Relaxed surfaces of TeCuNiZnO6 (Ibca)

Miller indices refer to the conventional cell with roughly a = 9.5 Å, b = 9.5 Å, c = 9.5 Å. A slab's termination, or an adsorbate's site, needn't be the most stable one. Unless it was free, the lattice is the bulk crystal's, which may come from another functional.

A (001) slab with H2O added as an adsorbate (8 Cu, 2 H, 8 Ni, 49 O, 8 Te and 8 Zn atoms), relaxed in r2SCAN with the first 24 atoms held:
83
Lattice="9.3872 0 0 0 9.693 0 0 0 23.8507" pbc="T T F"
Ni 9.012 2.878 6.473
Ni 5.063 6.805 6.476
Zn 2.343 4.844 6.626
O 1.38 3.13 6.699
O 3.307 6.558 6.7
Zn 7.037 9.69 6.703
O 7.429 3.61 6.926
O 6.647 6.077 6.929
O 3.114 1.124 6.966
O 1.574 8.563 6.967
O 5.792 1.423 7.131
O 8.283 8.264 7.133
O 8.371 1.326 7.467
O 5.704 8.362 7.467
O 3.649 3.808 7.648
O 1.038 5.881 7.647
Cu 4.488 0.146 7.862
Cu 0.199 9.541 7.863
Te 2.529 2.329 8.214
Te 2.158 7.359 8.216
Te 6.937 2.443 8.351
Te 7.137 7.245 8.354
Cu 0.116 4.634 8.709
Cu 4.57 5.054 8.711
O 1.134 1.143 8.957
O 3.546 8.555 8.958
O 5.759 3.692 9.198
O 8.313 6.005 9.27
O 3.074 6.1 9.448
O 8.35 3.305 9.509
O 1.622 3.581 9.481
O 5.751 6.372 9.527
O 3.658 1.61 9.575
O 0.991 8.082 9.555
O 6.43 1.259 9.708
O 7.628 8.409 9.754
Zn 2.325 9.691 10.253
Zn 7.026 4.887 10.458
Ni 0.405 2.339 10.629
Ni 4.296 7.312 10.58
Ni 5.068 2.372 10.758
Ni 8.975 7.327 10.797
Zn 2.403 4.747 10.917
Zn 7.076 0.013 11.104
O 2.902 8.341 11.597
O 1.741 1.246 11.686
O 6.374 3.574 11.742
O 1.031 6.293 11.777
O 8.395 1.555 11.85
O 5.647 8.099 11.897
O 3.657 3.267 11.954
O 7.722 6.137 11.99
O 3.654 5.916 12.092
O 1.087 3.649 12.222
O 5.78 1.143 12.284
O 8.199 8.571 12.465
Cu 9.232 5.027 12.634
Te 7.14 2.385 13.044
Cu 4.678 4.562 13.012
Te 2.406 7.131 12.959
Te 2.283 2.393 13.102
Cu 4.74 9.412 13.092
Te 6.828 7.383 13.278
Cu 9.143 0.177 13.494
O 8.276 3.812 13.711
O 3.637 1.073 13.841
O 5.664 5.948 13.855
O 0.979 8.273 13.881
O 3.581 8.114 14.122
O 1.088 1.355 14.284
O 5.786 3.274 14.278
O 1.895 5.925 14.346
O 7.68 1.253 14.41
O 6.244 8.621 14.476
O 2.951 3.388 14.57
Zn 2.303 9.535 14.629
Zn 6.989 4.835 14.731
O 7.978 6.549 14.761
Ni 0.361 6.714 14.889
Ni 4.406 2.266 15.138
H 6.547 1.169 15.493
H 5.555 0.087 15.797
O 5.682 1.031 16.02

A (001) slab with H2O added as an adsorbate (8 Cu, 2 H, 8 Ni, 49 O, 8 Te and 8 Zn atoms), relaxed in r2SCAN with the first 24 atoms held:
83
Lattice="9.3872 0 0 0 9.693 0 0 0 23.8507" pbc="T T F"
Ni 9.012 2.878 6.473
Ni 5.063 6.805 6.476
Zn 2.343 4.844 6.626
O 1.38 3.13 6.699
O 3.307 6.558 6.7
Zn 7.037 9.69 6.703
O 7.429 3.61 6.926
O 6.647 6.077 6.929
O 3.114 1.124 6.966
O 1.574 8.563 6.967
O 5.792 1.423 7.131
O 8.283 8.264 7.133
O 8.371 1.326 7.467
O 5.704 8.362 7.467
O 3.649 3.808 7.648
O 1.038 5.881 7.647
Cu 4.488 0.146 7.862
Cu 0.199 9.541 7.863
Te 2.529 2.329 8.214
Te 2.158 7.359 8.216
Te 6.937 2.443 8.351
Te 7.137 7.245 8.354
Cu 0.116 4.634 8.709
Cu 4.57 5.054 8.711
O 1.136 1.136 8.943
O 3.549 8.545 8.957
O 5.763 3.695 9.209
O 8.309 5.999 9.266
O 8.342 3.306 9.513
O 1.616 3.583 9.462
O 3.066 6.096 9.468
O 5.744 6.375 9.533
O 3.678 1.608 9.558
O 0.997 8.072 9.56
O 6.45 1.264 9.713
O 7.633 8.401 9.76
Zn 2.335 0.005 10.239
Zn 7.025 4.858 10.464
Ni 0.386 2.357 10.612
Ni 4.282 7.303 10.606
Ni 5.075 2.391 10.758
Ni 8.992 7.313 10.797
Zn 2.394 4.795 10.931
Zn 7.097 0.023 11.093
O 1.728 1.292 11.604
O 2.914 8.382 11.609
O 6.399 3.543 11.78
O 8.415 1.529 11.941
O 3.652 3.342 11.864
O 1.01 6.369 11.9
O 5.67 8.101 11.937
O 7.716 6.102 11.975
O 1.066 3.694 12.149
O 5.788 1.117 12.249
O 3.634 5.976 12.156
O 8.259 8.546 12.443
Cu 9.242 5.029 12.72
Te 2.29 2.432 13.025
Te 2.42 7.233 13.04
Cu 4.682 9.439 13.017
Te 7.09 2.35 13.119
Cu 4.609 4.601 13.086
Te 6.889 7.359 13.235
Cu 9.322 0.237 13.27
O 3.625 1.151 13.681
O 8.255 3.762 13.781
O 5.681 6.021 13.906
O 1.063 8.47 14.02
O 3.641 8.195 14.128
O 1.078 1.478 14.169
O 5.706 3.273 14.318
O 2.955 3.502 14.433
O 7.521 1.149 14.459
O 1.886 6.069 14.451
O 6.349 8.662 14.51
H 6.885 9.558 14.47
Zn 6.964 4.828 14.731
O 8.025 6.555 14.686
Zn 2.416 0.022 14.926
Ni 0.374 6.936 14.976
Ni 4.285 2.251 15.165
O 3.325 1.007 16.341
H 3.885 0.477 16.915

A (001) slab with NH3 added as an adsorbate (8 Cu, 3 H, 1 N, 8 Ni, 48 O, 8 Te and 8 Zn atoms), relaxed in r2SCAN with the first 24 atoms held:
84
Lattice="9.3872 0 0 0 9.693 0 0 0 23.8507" pbc="T T F"
Ni 9.012 2.878 6.473
Ni 5.063 6.805 6.476
Zn 2.343 4.844 6.626
O 1.38 3.13 6.699
O 3.307 6.558 6.7
Zn 7.037 9.69 6.703
O 7.429 3.61 6.926
O 6.647 6.077 6.929
O 3.114 1.124 6.966
O 1.574 8.563 6.967
O 5.792 1.423 7.131
O 8.283 8.264 7.133
O 8.371 1.326 7.467
O 5.704 8.362 7.467
O 3.649 3.808 7.648
O 1.038 5.881 7.647
Cu 4.488 0.146 7.862
Cu 0.199 9.541 7.863
Te 2.529 2.329 8.214
Te 2.158 7.359 8.216
Te 6.937 2.443 8.351
Te 7.137 7.245 8.354
Cu 0.116 4.634 8.709
Cu 4.57 5.054 8.711
O 1.138 1.139 8.949
O 3.55 8.552 8.958
O 5.756 3.687 9.211
O 8.315 6.004 9.257
O 8.343 3.305 9.507
O 1.62 3.588 9.459
O 3.075 6.107 9.462
O 5.745 6.37 9.528
O 3.677 1.612 9.565
O 1.004 8.086 9.558
O 7.619 8.428 9.727
O 6.438 1.286 9.755
Zn 2.36 0.004 10.255
Zn 7.031 4.887 10.447
Ni 0.394 2.358 10.59
Ni 4.294 7.329 10.617
Ni 5.069 2.407 10.757
Ni 8.993 7.345 10.786
Zn 2.364 4.846 10.907
Zn 6.874 9.635 11.118
O 1.74 1.305 11.615
O 2.92 8.391 11.638
O 6.408 3.574 11.754
O 1.043 6.358 11.845
O 3.661 3.357 11.867
O 5.686 8.093 11.866
O 8.439 1.579 11.966
O 7.742 6.108 11.964
O 1.055 3.707 12.125
O 3.653 5.984 12.14
O 8.248 8.57 12.326
O 5.854 1.133 12.466
Cu 9.262 5.068 12.702
Te 2.279 2.492 13.009
Cu 4.665 4.623 13.021
Te 2.446 7.226 13.032
Cu 9.351 0.23 13.089
Te 7.127 2.421 13.099
Te 6.862 7.39 13.17
O 3.583 1.239 13.775
O 8.282 3.808 13.783
O 5.665 6.041 13.857
O 0.964 8.415 13.872
Cu 5.023 0.031 14.08
O 1.058 1.48 14.146
O 5.758 3.331 14.298
O 3.538 8.189 14.29
O 2.881 3.606 14.416
O 1.839 6.05 14.411
H 7.266 0.414 14.54
O 6.503 8.683 14.476
O 7.68 1.323 14.592
Zn 2.299 9.682 14.597
Zn 6.967 4.885 14.729
O 7.99 6.574 14.673
Ni 0.335 6.92 14.921
Ni 4.222 2.472 15.186
N 5.074 0.96 15.996
H 6.048 1.074 16.258
H 4.635 0.415 16.731

A (001) slab with NH3 added as an adsorbate (8 Cu, 3 H, 1 N, 8 Ni, 48 O, 8 Te and 8 Zn atoms, net moment 2 μB), relaxed in r2SCAN with the first 24 atoms held:
84
Lattice="9.3872 0 0 0 9.693 0 0 0 23.8507" pbc="T T F"
Ni 9.012 2.878 6.473
Ni 5.063 6.805 6.476
Zn 2.343 4.844 6.626
O 1.38 3.13 6.699
O 3.307 6.558 6.7
Zn 7.037 9.69 6.703
O 7.429 3.61 6.926
O 6.647 6.077 6.929
O 3.114 1.124 6.966
O 1.574 8.563 6.967
O 5.792 1.423 7.131
O 8.283 8.264 7.133
O 8.371 1.326 7.467
O 5.704 8.362 7.467
O 3.649 3.808 7.648
O 1.038 5.881 7.647
Cu 4.488 0.146 7.862
Cu 0.199 9.541 7.863
Te 2.529 2.329 8.214
Te 2.158 7.359 8.216
Te 6.937 2.443 8.351
Te 7.137 7.245 8.354
Cu 0.116 4.634 8.709
Cu 4.57 5.054 8.711
O 1.134 1.14 8.942
O 3.554 8.547 8.947
O 5.759 3.685 9.25
O 8.316 6.004 9.25
O 8.327 3.323 9.521
O 1.615 3.583 9.454
O 3.07 6.105 9.457
O 5.746 6.364 9.521
O 3.676 1.605 9.562
O 1.016 8.085 9.566
O 6.427 1.269 9.734
O 7.646 8.426 9.728
Zn 2.346 9.691 10.228
Zn 7.038 4.845 10.467
Ni 0.377 2.347 10.583
Ni 4.306 7.344 10.583
Ni 5.078 2.351 10.792
Ni 8.995 7.342 10.792
Zn 2.335 4.851 10.905
Zn 7.015 9.688 11.122
O 1.729 1.262 11.608
O 2.965 8.438 11.629
O 8.364 1.59 11.821
O 1.066 6.372 11.849
O 5.708 8.1 11.798
O 3.627 3.317 11.852
O 6.318 3.587 11.923
O 7.757 6.108 11.92
O 1.048 3.678 12.104
O 3.634 6.018 12.113
O 5.81 1.161 12.439
O 8.251 8.544 12.404
Cu 4.803 4.63 12.643
Cu 9.274 5.068 12.66
Te 2.224 2.422 13.005
Te 2.466 7.275 13.016
Te 7.225 2.329 13.176
Te 6.84 7.369 13.157
Cu 9.202 0.157 13.417
Cu 4.871 9.566 13.516
O 8.342 3.822 13.734
O 5.713 5.888 13.712
O 3.614 1.302 13.932
O 1.006 8.352 13.912
O 1.051 1.435 14.162
O 3.582 8.297 14.229
O 7.816 1.121 14.42
O 2.709 3.599 14.436
O 6.252 8.587 14.394
O 1.976 6.118 14.458
O 6.071 3.132 14.693
Zn 7.022 4.863 14.727
O 7.952 6.602 14.707
Ni 0.342 6.777 14.744
Ni 4.309 2.882 14.857
Zn 2.31 9.677 14.872
H 0.622 0.683 16.484
N 1.508 0.24 16.734
H 2.006 0.887 17.337
H 1.314 9.093 17.266

A (001) slab with NH3 added as an adsorbate (8 Cu, 3 H, 1 N, 8 Ni, 48 O, 8 Te and 8 Zn atoms), relaxed in r2SCAN with the first 24 atoms held:
84
Lattice="9.3872 0 0 0 9.693 0 0 0 23.8507" pbc="T T F"
Ni 9.012 2.878 6.473
Ni 5.063 6.805 6.476
Zn 2.343 4.844 6.626
O 1.38 3.13 6.699
O 3.307 6.558 6.7
Zn 7.037 9.69 6.703
O 7.429 3.61 6.926
O 6.647 6.077 6.929
O 3.114 1.124 6.966
O 1.574 8.563 6.967
O 5.792 1.423 7.131
O 8.283 8.264 7.133
O 8.371 1.326 7.467
O 5.704 8.362 7.467
O 3.649 3.808 7.648
O 1.038 5.881 7.647
Cu 4.488 0.146 7.862
Cu 0.199 9.541 7.863
Te 2.529 2.329 8.214
Te 2.158 7.359 8.216
Te 6.937 2.443 8.351
Te 7.137 7.245 8.354
Cu 0.116 4.634 8.709
Cu 4.57 5.054 8.711
O 1.141 1.134 8.955
O 3.552 8.548 8.959
O 8.315 5.997 9.203
O 5.763 3.685 9.268
O 1.612 3.588 9.449
O 8.325 3.317 9.525
O 3.065 6.107 9.481
O 5.725 6.384 9.509
O 3.693 1.607 9.555
O 1.028 8.078 9.576
O 6.446 1.278 9.749
O 7.648 8.429 9.709
Zn 2.359 9.686 10.253
Zn 7.051 4.804 10.457
Ni 0.389 2.37 10.579
Ni 4.285 7.35 10.623
Ni 5.097 2.357 10.796
Ni 9.005 7.315 10.761
Zn 2.287 4.929 10.915
Zn 7.008 9.677 11.103
O 1.778 1.335 11.598
O 2.943 8.437 11.687
O 3.651 3.387 11.787
O 7.705 6.112 11.754
O 5.688 8.127 11.834
O 8.425 1.579 11.888
O 1.031 6.41 11.946
O 6.35 3.553 11.985
O 1.029 3.759 12.094
O 3.599 6.031 12.212
O 8.3 8.545 12.29
O 5.864 1.117 12.453
Cu 4.84 4.658 12.634
Te 2.272 2.541 12.96
Cu 0.003 5.122 13.003
Cu 9.305 0.256 13.15
Te 2.403 7.282 13.093
Te 6.933 7.311 13.05
Te 7.243 2.3 13.26
Cu 4.934 9.503 13.493
O 5.796 5.878 13.712
O 8.409 3.732 13.848
O 3.705 1.4 13.873
O 1.045 8.577 13.86
O 1.102 1.547 14.131
O 8.289 6.416 14.293
O 3.601 8.311 14.282
O 2.776 3.734 14.362
O 6.384 8.451 14.398
O 7.816 1.065 14.468
Zn 2.387 0.127 14.61
O 1.754 6.255 14.55
Zn 7.086 4.85 14.711
O 6.095 3.133 14.756
Ni 4.327 2.962 14.872
Ni 0.33 7.355 15.185
H 7.612 8.544 15.678
H 8.753 9.594 16.056
N 8.519 8.61 16.186
H 8.35 8.46 17.174

A (001) slab (8 Cu, 8 Ni, 48 O, 8 Te and 8 Zn atoms), relaxed in r2SCAN with the first 24 atoms held:
80
Lattice="9.3872 0 0 0 9.693 0 0 0 23.8507" pbc="T T F"
Ni 9.012 2.878 6.473
Ni 5.063 6.805 6.476
Zn 2.343 4.844 6.626
O 1.38 3.13 6.699
O 3.307 6.558 6.7
Zn 7.037 9.69 6.703
O 7.429 3.61 6.926
O 6.647 6.077 6.929
O 3.114 1.124 6.966
O 1.574 8.563 6.967
O 5.792 1.423 7.131
O 8.283 8.264 7.133
O 8.371 1.326 7.467
O 5.704 8.362 7.467
O 3.649 3.808 7.648
O 1.038 5.881 7.647
Cu 4.488 0.146 7.862
Cu 0.199 9.541 7.863
Te 2.529 2.329 8.214
Te 2.158 7.359 8.216
Te 6.937 2.443 8.351
Te 7.137 7.245 8.354
Cu 0.116 4.634 8.709
Cu 4.57 5.054 8.711
O 1.135 1.139 8.949
O 3.552 8.548 8.949
O 5.758 3.684 9.245
O 8.317 6.005 9.247
O 8.328 3.323 9.519
O 1.616 3.583 9.456
O 3.071 6.105 9.457
O 5.746 6.365 9.521
O 3.67 1.601 9.566
O 1.018 8.087 9.567
O 6.425 1.264 9.726
O 7.65 8.425 9.728
Zn 2.344 9.691 10.242
Zn 7.038 4.844 10.458
Ni 0.381 2.344 10.586
Ni 4.305 7.345 10.587
Ni 5.076 2.347 10.784
Ni 8.999 7.344 10.787
Zn 2.343 4.845 10.898
Zn 7.036 9.692 11.121
O 1.728 1.262 11.64
O 2.959 8.429 11.641
O 8.361 1.596 11.798
O 3.626 3.325 11.842
O 1.062 6.367 11.845
O 5.713 8.095 11.798
O 6.312 3.587 11.906
O 7.762 6.104 11.907
O 1.051 3.679 12.111
O 3.635 6.012 12.113
O 5.818 1.151 12.418
O 8.256 8.54 12.417
Cu 4.807 4.627 12.646
Cu 9.268 5.064 12.647
Te 2.235 2.444 13.014
Te 2.453 7.248 13.016
Te 7.225 2.334 13.148
Te 6.849 7.357 13.149
Cu 9.172 0.144 13.506
Cu 4.903 9.549 13.509
O 8.344 3.813 13.71
O 5.73 5.878 13.711
O 3.659 1.322 13.896
O 1.028 8.371 13.895
O 1.09 1.427 14.234
O 3.597 8.267 14.235
O 7.802 1.126 14.398
O 2.737 3.614 14.432
O 1.951 6.083 14.437
O 6.272 8.565 14.399
Zn 2.343 0 14.665
O 6.081 3.129 14.671
Zn 7.037 4.846 14.736
O 7.993 6.562 14.67
Ni 4.325 2.879 14.877
Ni 0.362 6.817 14.878
